Relaxed structures from a DFT study of an N vacancy near the interface of Si3N4 on Si(001)

They can include metastable forms and reference structures, such as a clean host or a free molecule. Learned potentials proposed many of the starting structures, and made any amorphous part.

A periodic cell (H36N143Si326, net moment 1 μB), relaxed in HSE06:
505
Lattice="11.5491 11.5491 0 -11.5491 11.5491 0 0.5542 0.4135 28.1478" pbc="T T T"
Si -4.995 8.95 0.027
Si 6.55 8.954 0.039
N -4.67 15.095 0.017
N 6.863 15.091 0.039
N -0.134 5.016 0.099
N -5.008 10.637 0.114
N 6.541 10.641 0.142
N -0.143 16.574 0.11
H 0.088 5.992 0.246
H 0.088 17.547 0.26
N -7.494 15.506 0.453
N 4.033 15.512 0.474
N -7.397 11.776 0.57
N 4.143 11.789 0.593
Si -1.845 12.003 0.807
Si 9.704 12.015 0.812
Si -1.619 4.553 0.976
Si -1.838 8.474 0.963
Si -1.632 16.114 0.974
Si -1.838 20.03 0.965
Si 2.5 3.474 1.134
Si -9.004 11.528 1.234
Si 2.48 15.025 1.152
Si -5.893 15.361 1.2
Si 5.638 15.361 1.215
Si 2.535 11.529 1.25
Si 2.82 7.728 1.353
Si -5.909 11.415 1.407
Si 5.63 11.418 1.428
Si 2.819 19.276 1.352
Si -6.335 7.837 1.555
Si 5.213 7.837 1.56
Si -1.581 2.373 2.226
Si -1.588 13.921 2.214
Si 2.13 5.661 2.348
Si -1.775 6.389 2.371
Si 2.124 17.214 2.356
Si -1.779 17.944 2.375
Si -5.661 5.812 2.515
Si -1.919 10.204 2.489
Si 9.632 10.21 2.489
Si -5.657 17.358 2.511
Si -9.384 9.646 2.583
Si 2.163 9.643 2.59
Si -5.555 13.471 2.565
Si 5.988 13.474 2.579
Si -9.274 13.366 2.699
Si 2.264 13.366 2.712
Si -5.832 9.683 2.931
Si 5.713 9.68 2.942
Si 0.186 6.053 3.701
Si -3.515 13.71 3.723
Si 8.033 13.711 3.728
Si 0.182 17.605 3.706
Si 0.209 2.152 3.789
Si -3.67 6.049 3.774
Si 0.097 9.881 3.774
Si 0.196 13.702 3.79
Si -3.671 17.601 3.776
Si 0.1 21.433 3.772
Si 3.972 5.768 3.887
Si 3.969 17.321 3.892
Si -3.725 9.847 3.958
Si 7.824 9.849 3.959
Si -7.397 13.48 4.052
Si 4.145 13.48 4.062
Si -7.706 9.737 4.223
Si 3.839 9.733 4.233
Si -3.62 4.077 5.122
Si 0.184 4.109 5.115
Si 0.169 7.922 5.145
Si -3.62 15.625 5.119
Si 0.18 15.658 5.116
Si 0.168 19.475 5.146
Si 0.169 0.226 5.195
Si -3.695 7.883 5.244
Si 7.854 7.886 5.246
Si -3.655 11.818 5.228
Si 0.164 11.774 5.196
Si 7.894 11.819 5.231
Si 3.951 7.694 5.32
Si -7.5 15.473 5.302
Si 4.048 15.476 5.307
Si 3.952 19.249 5.319
Si -7.54 11.673 5.494
Si 4.006 11.671 5.501
Si -1.72 4.053 6.52
Si -1.722 15.603 6.52
Si 2.066 4.028 6.566
Si -5.618 7.833 6.602
Si 2.023 7.84 6.616
Si 5.93 7.832 6.603
Si -1.738 7.852 6.556
Si -1.74 11.724 6.603
Si 9.812 11.725 6.601
Si -5.529 15.575 6.562
Si 2.064 15.577 6.567
Si 6.021 15.576 6.565
Si -1.738 19.404 6.556
Si 2.025 19.392 6.615
Si -9.532 11.749 6.689
Si -5.535 11.731 6.688
Si 2.012 11.749 6.691
Si 6.014 11.73 6.69
Si -1.736 2.144 7.92
Si -1.736 5.941 7.94
Si -1.737 13.694 7.919
Si -1.736 17.493 7.94
Si 2.04 2.149 7.989
Si -5.58 5.926 7.963
Si 2.055 5.926 7.965
Si -5.576 9.75 7.977
Si 5.973 9.748 7.978
Si -9.478 9.763 7.976
Si -1.741 9.762 7.953
Si 2.07 9.761 7.976
Si -5.572 13.691 7.983
Si 2.042 13.698 7.991
Si 5.979 13.69 7.984
Si -5.582 17.473 7.963
Si 2.058 17.477 7.963
Si -1.74 21.313 7.954
Si -3.661 5.938 9.315
Si 0.163 5.921 9.341
Si 4.009 5.946 9.291
Si -3.662 9.73 9.341
Si 7.887 9.729 9.341
Si -7.528 9.765 9.309
Si 4.02 9.762 9.308
Si -7.541 13.694 9.299
Si -3.639 13.693 9.317
Si 0.138 13.692 9.35
Si 4.012 13.693 9.3
Si 7.911 13.689 9.319
Si -3.661 17.489 9.313
Si 0.165 17.475 9.339
Si 4.012 17.496 9.29
Si 0.139 2.14 9.352
Si 0.169 9.735 9.352
Si 0.171 21.286 9.352
Si -7.532 11.723 10.599
Si -3.655 11.724 10.601
Si 0.171 11.715 10.624
Si 4.025 11.72 10.598
Si 7.895 11.721 10.605
Si 11.719 11.713 10.63
Si 0.166 4.048 10.746
Si -3.666 4.054 10.718
Si 3.997 4.058 10.687
Si -3.675 7.808 10.742
Si 0.179 7.806 10.749
Si 4.016 7.834 10.703
Si -3.668 15.606 10.716
Si 0.17 15.602 10.742
Si 4.005 15.608 10.686
Si -3.676 19.357 10.741
Si 0.181 19.359 10.749
Si 4.019 19.385 10.703
Si 5.958 11.75 11.928
Si -5.596 11.761 11.92
Si -9.444 11.737 11.964
Si -1.747 11.66 11.962
Si 2.108 11.739 11.952
Si 9.802 11.656 11.969
Si -5.633 15.623 12.044
Si 5.922 15.615 12.048
Si -1.751 4.054 12.096
Si 2.107 4.059 12.103
Si -5.626 7.813 12.103
Si -1.752 7.768 12.11
Si 2.119 7.812 12.124
Si 5.921 7.814 12.103
Si -1.749 15.611 12.089
Si 2.114 15.618 12.096
Si -1.751 19.32 12.107
Si 2.123 19.369 12.124
Si -1.751 9.746 13.35
Si 2.079 9.841 13.325
Si 5.992 9.847 13.289
Si -5.566 9.858 13.274
Si -1.735 13.597 13.26
Si 2.154 13.637 13.346
Si 9.81 13.589 13.272
Si -5.663 13.664 13.31
Si 5.895 13.652 13.318
Si 2.078 21.389 13.341
Si 2.141 2.081 13.364
Si 9.799 9.742 13.356
Si -1.745 5.9 13.598
Si 2.137 5.91 13.606
Si 5.885 5.898 13.564
Si 5.892 17.442 13.564
Si -1.742 17.454 13.593
Si 2.145 17.468 13.602
Si 7.864 13.535 14.541
Si -3.688 13.558 14.518
Si 0.172 1.991 14.61
Si -7.491 10.01 14.572
Si 4.052 10.003 14.565
Si 0.188 13.556 14.583
Si -3.681 9.725 14.675
Si 7.88 9.708 14.698
Si 0.162 9.758 14.704
Si 0.155 21.298 14.72
Si -7.52 13.727 14.789
Si 4.034 13.723 14.785
Si -3.729 5.819 14.931
Si -3.731 17.383 14.921
Si 0.21 5.895 14.995
Si 0.218 17.461 14.986
Si 4.025 5.905 15.113
Si 4.035 17.458 15.109
Si -3.698 11.712 15.913
Si 7.856 11.688 15.944
Si -7.411 8.204 15.966
Si 4.12 8.202 15.964
Si 0.1 11.706 16.004
Si 11.628 11.685 16.034
Si 0.167 3.755 16.116
Si -3.767 7.853 16.144
Si -7.529 11.82 16.128
Si 4.02 11.81 16.119
Si -3.667 15.275 16.067
Si 0.192 15.322 16.086
Si 7.878 15.252 16.089
Si 7.807 7.838 16.174
Si 0.292 7.96 16.239
Si 0.28 19.507 16.26
Si -7.549 15.335 16.574
Si 4.011 15.337 16.564
H -1.926 9.792 17.117
Si -1.751 3.088 17.305
Si -1.798 8.302 17.3
H 9.567 9.706 17.325
Si 9.678 12.134 17.342
Si -1.856 12.214 17.261
Si -1.729 14.684 17.266
Si 5.914 8.508 17.449
Si 2.356 8.667 17.386
Si -5.508 11.705 17.389
Si 6.026 11.683 17.396
Si -9.559 11.763 17.387
Si 1.996 11.767 17.38
Si -1.789 19.764 17.408
Si 2.37 20.206 17.377
Si -5.627 8.527 17.461
Si -5.362 14.764 17.634
Si 1.812 3.27 17.747
Si 6.175 14.744 17.65
Si 1.837 14.835 17.719
N -5.449 10.132 18.165
N 6.058 10.108 18.173
N -9.421 10.225 18.236
N 2.114 10.233 18.246
N 1.609 1.601 18.474
N 2.77 7.424 18.54
N -5.242 13.107 18.456
N 6.271 13.081 18.47
N 1.638 13.168 18.454
N 2.823 18.962 18.521
N -5.864 7.384 18.749
N 5.654 7.357 18.721
H 6.357 6.625 18.755
H -5.113 6.71 18.848
N -1.701 15.533 18.849
H 0.133 18.699 18.816
N -1.742 3.966 18.872
H 0.044 7.177 18.885
H 6.718 10.048 18.95
H -4.714 10.093 18.879
N -4.878 15.905 18.913
N 6.666 15.866 18.941
N 1.382 16.043 18.935
N 1.349 4.478 18.968
N 4.033 5.101 19.428
Si 4.181 6.833 19.398
N -0.404 9.871 19.422
Si 9.956 10.92 19.443
Si -1.608 11.134 19.37
N 4.049 16.646 19.434
Si 4.213 18.377 19.408
N -0.349 21.27 19.449
Si 1.362 7.328 19.535
Si 1.419 18.867 19.518
Si -1.712 8.698 19.609
Si -3.285 15.657 19.631
Si -3.312 4.047 19.674
Si -0.171 15.761 19.741
Si -0.219 4.203 19.759
Si 1.254 10.139 19.778
Si -1.535 19.947 19.803
Si 1.296 21.657 19.778
Si 0.755 1.295 20.033
Si 0.792 12.892 20.014
N -2.779 10.059 20.106
N 10.664 12.257 20.222
N -0.872 12.407 20.183
Si 6.399 13.248 20.228
Si -5.101 13.271 20.214
Si -6.149 15.864 20.168
Si 5.394 15.852 20.187
Si 2.491 4.895 20.257
N 8.893 9.736 20.281
H 10.02 13.032 20.34
Si 2.505 16.431 20.258
H -1.488 13.192 20.358
N 1.642 8.725 20.543
N 1.738 20.26 20.523
N 0.436 2.844 20.633
N -3.711 14.243 20.599
N 7.815 14.165 20.625
N 0.538 14.435 20.642
N -6.421 14.273 20.694
N 5.092 14.267 20.7
N 1.758 6.328 20.813
N -9.935 11.502 20.793
N 1.591 11.529 20.792
N 1.777 17.868 20.806
H -7.537 10.216 20.895
H 3.975 10.263 20.91
N -2.232 7.752 20.985
H -5.399 8.691 21.031
N -3.078 16.682 21.019
N -3.138 5.037 21.083
N 4.166 7.178 21.175
N 4.192 18.702 21.191
N -0.586 5.029 21.267
H 5.951 8.619 21.255
N -0.52 16.563 21.256
Si 2.584 7.721 21.528
N -5.525 12.138 21.499
N 5.974 12.151 21.539
Si 2.616 19.247 21.53
H -5.008 5.779 21.616
Si -3.176 9.217 21.591
N -5.733 16.674 21.636
H -5.005 17.375 21.568
Si -1.789 17.754 21.581
Si -1.935 6.137 21.684
N -4.901 9.244 21.725
N 5.807 16.635 21.673
N 3.111 4.372 21.801
Si 8.184 9.182 21.752
N 6.486 9.316 21.767
N 3.111 15.922 21.817
N -7.529 10.415 21.894
N 3.941 10.436 21.913
Si -0.312 3.441 22.032
Si -0.274 14.997 22.022
Si 8.304 15.132 21.999
Si -3.198 15.219 21.954
Si -6.645 13.356 22.145
Si 4.308 5.7 22.192
Si -8.879 11.477 22.218
Si 2.617 11.504 22.234
Si 4.874 13.384 22.172
Si 4.307 17.236 22.213
Si -5.819 10.597 22.284
Si 5.621 10.653 22.344
N -8.362 13.128 22.344
N -1.758 14.33 22.345
N -1.777 2.745 22.388
N 3.163 13.142 22.372
H 0.052 8.734 22.468
H 0.058 20.45 22.569
Si 2.518 3.107 22.823
H -0.527 11.578 22.813
H 10.981 11.605 22.818
Si 2.504 14.67 22.843
N -0.236 7.954 23.044
N -0.263 19.589 23
N 2.415 8.093 23.111
N 2.408 19.63 23.106
N 0.832 3.036 23.198
N -2.565 9.55 23.22
N 0.827 14.585 23.216
N 8.897 9.567 23.318
N -2.263 6.422 23.415
N -2.204 18.003 23.355
N -3.525 15.408 23.658
N 8.006 15.369 23.709
Si -1.726 8.09 23.82
N -9.46 10.85 23.789
N 2.068 10.863 23.807
N -0.668 11.548 23.82
N 10.875 11.533 23.828
N -6.101 13.587 23.809
N 5.428 13.621 23.833
Si -1.748 19.668 23.82
N 4.24 5.945 23.895
Si 1.115 7.433 23.933
N -3.324 12.513 23.859
N 8.208 12.518 23.907
Si -2.443 13.987 23.866
Si 9.107 13.977 23.921
N 4.219 17.497 23.916
Si 1.08 19 23.904
N -5.479 10.829 23.999
N 6.008 10.878 24.043
N 1.385 5.794 24.088
N 1.339 17.359 24.089
Si -2.325 11.094 24.177
Si 9.214 11.114 24.23
H 4.424 19.486 24.247
H 4.42 7.95 24.267
Si 2.653 9.274 24.306
Si 2.66 20.809 24.3
N 3.088 3.527 24.365
Si -4.955 12.439 24.443
N 3.059 15.093 24.39
Si -3.125 16.92 24.428
Si -3.153 5.334 24.482
H 0.627 5.274 24.518
Si 6.57 12.47 24.48
H 0.588 16.843 24.534
Si 2.851 5.203 24.734
N -7.258 8.841 24.689
N 4.285 8.858 24.699
Si 2.814 16.773 24.746
Si 0.454 2.759 24.83
Si 0.783 11.559 24.785
Si 0.439 14.309 24.84
Si 0.799 23.103 24.768
N -4.509 6.292 24.897
N -4.486 17.875 24.855
Si 5.518 5.644 24.995
N -1.273 14.101 25.039
Si 5.486 17.194 25.027
N -1.253 2.536 25.069
Si -7.075 14.345 25.061
Si 4.444 14.36 25.086
N 1.396 8.452 25.316
Si -5.991 9.78 25.279
Si 5.539 9.798 25.311
N 1.376 20.008 25.292
N 1.303 1.496 25.527
N -1.454 8.409 25.545
N -1.458 19.972 25.549
N 1.277 13.047 25.55
N -2.751 10.841 25.848
N -6.3 15.695 25.77
N 5.217 15.7 25.806
N 0.417 4.1 25.892
N 8.806 10.866 25.9
N 0.397 15.646 25.906
N -2.425 4.897 26.015
N -2.423 16.482 25.977
N 0.345 22.282 26.144
N 0.331 10.726 26.153
N -4.971 12.564 26.186
N 6.562 12.58 26.223
Si -1.252 15.302 26.224
Si -1.222 3.743 26.25
N -4.568 8.841 26.279
N 6.977 8.86 26.285
Si 0.106 9.05 26.254
Si -2.733 9.231 26.347
N -7.615 13.284 26.31
N 3.911 13.282 26.323
Si 0.101 20.608 26.251
Si -4.782 7.077 26.447
Si 6.781 7.091 26.419
Si 8.814 9.245 26.361
N 2.832 5.342 26.476
N 5.211 6.521 26.536
N -6.794 10.584 26.518
N 2.802 16.91 26.489
N 4.744 10.585 26.563
N 5.187 18.08 26.568
Si -9.234 13.272 26.936
H -7.514 10.046 26.978
H 4.028 10.047 27.029
Si -3.551 11.938 27.031
Si -6.506 12.185 26.999
Si 5.025 12.194 27.024
Si 2.295 13.274 26.953
Si 4.459 5.068 27.052
Si 7.987 11.957 27.067
Si 4.427 16.63 27.077
Si 1.436 4.58 27.154
Si 1.415 16.131 27.165
H -1.266 3.257 27.631
H -1.355 14.807 27.598
Si -2.965 5.09 27.682
N -3.761 6.589 27.694
Si -2.958 16.654 27.653
N -3.761 18.148 27.674
Si 0.439 11.079 27.831
Si 0.442 22.64 27.822
N 2.079 3.19 27.932
N -2.519 12.866 27.909
N 9.016 12.897 27.937
N 2.063 14.744 27.944
N 0.047 9.254 28.022
N -9.518 11.897 27.996
N 2.023 11.894 28.01
N 0.041 20.817 28.017
H -3.166 7.322 28.067
H 2.996 8.324 28.071
N -2.711 9.005 28.056
N 8.832 9.005 28.067
H -3.774 14.543 28.115
H 7.761 14.538 28.141
H -3.17 18.879 28.059
H 2.992 19.87 28.07
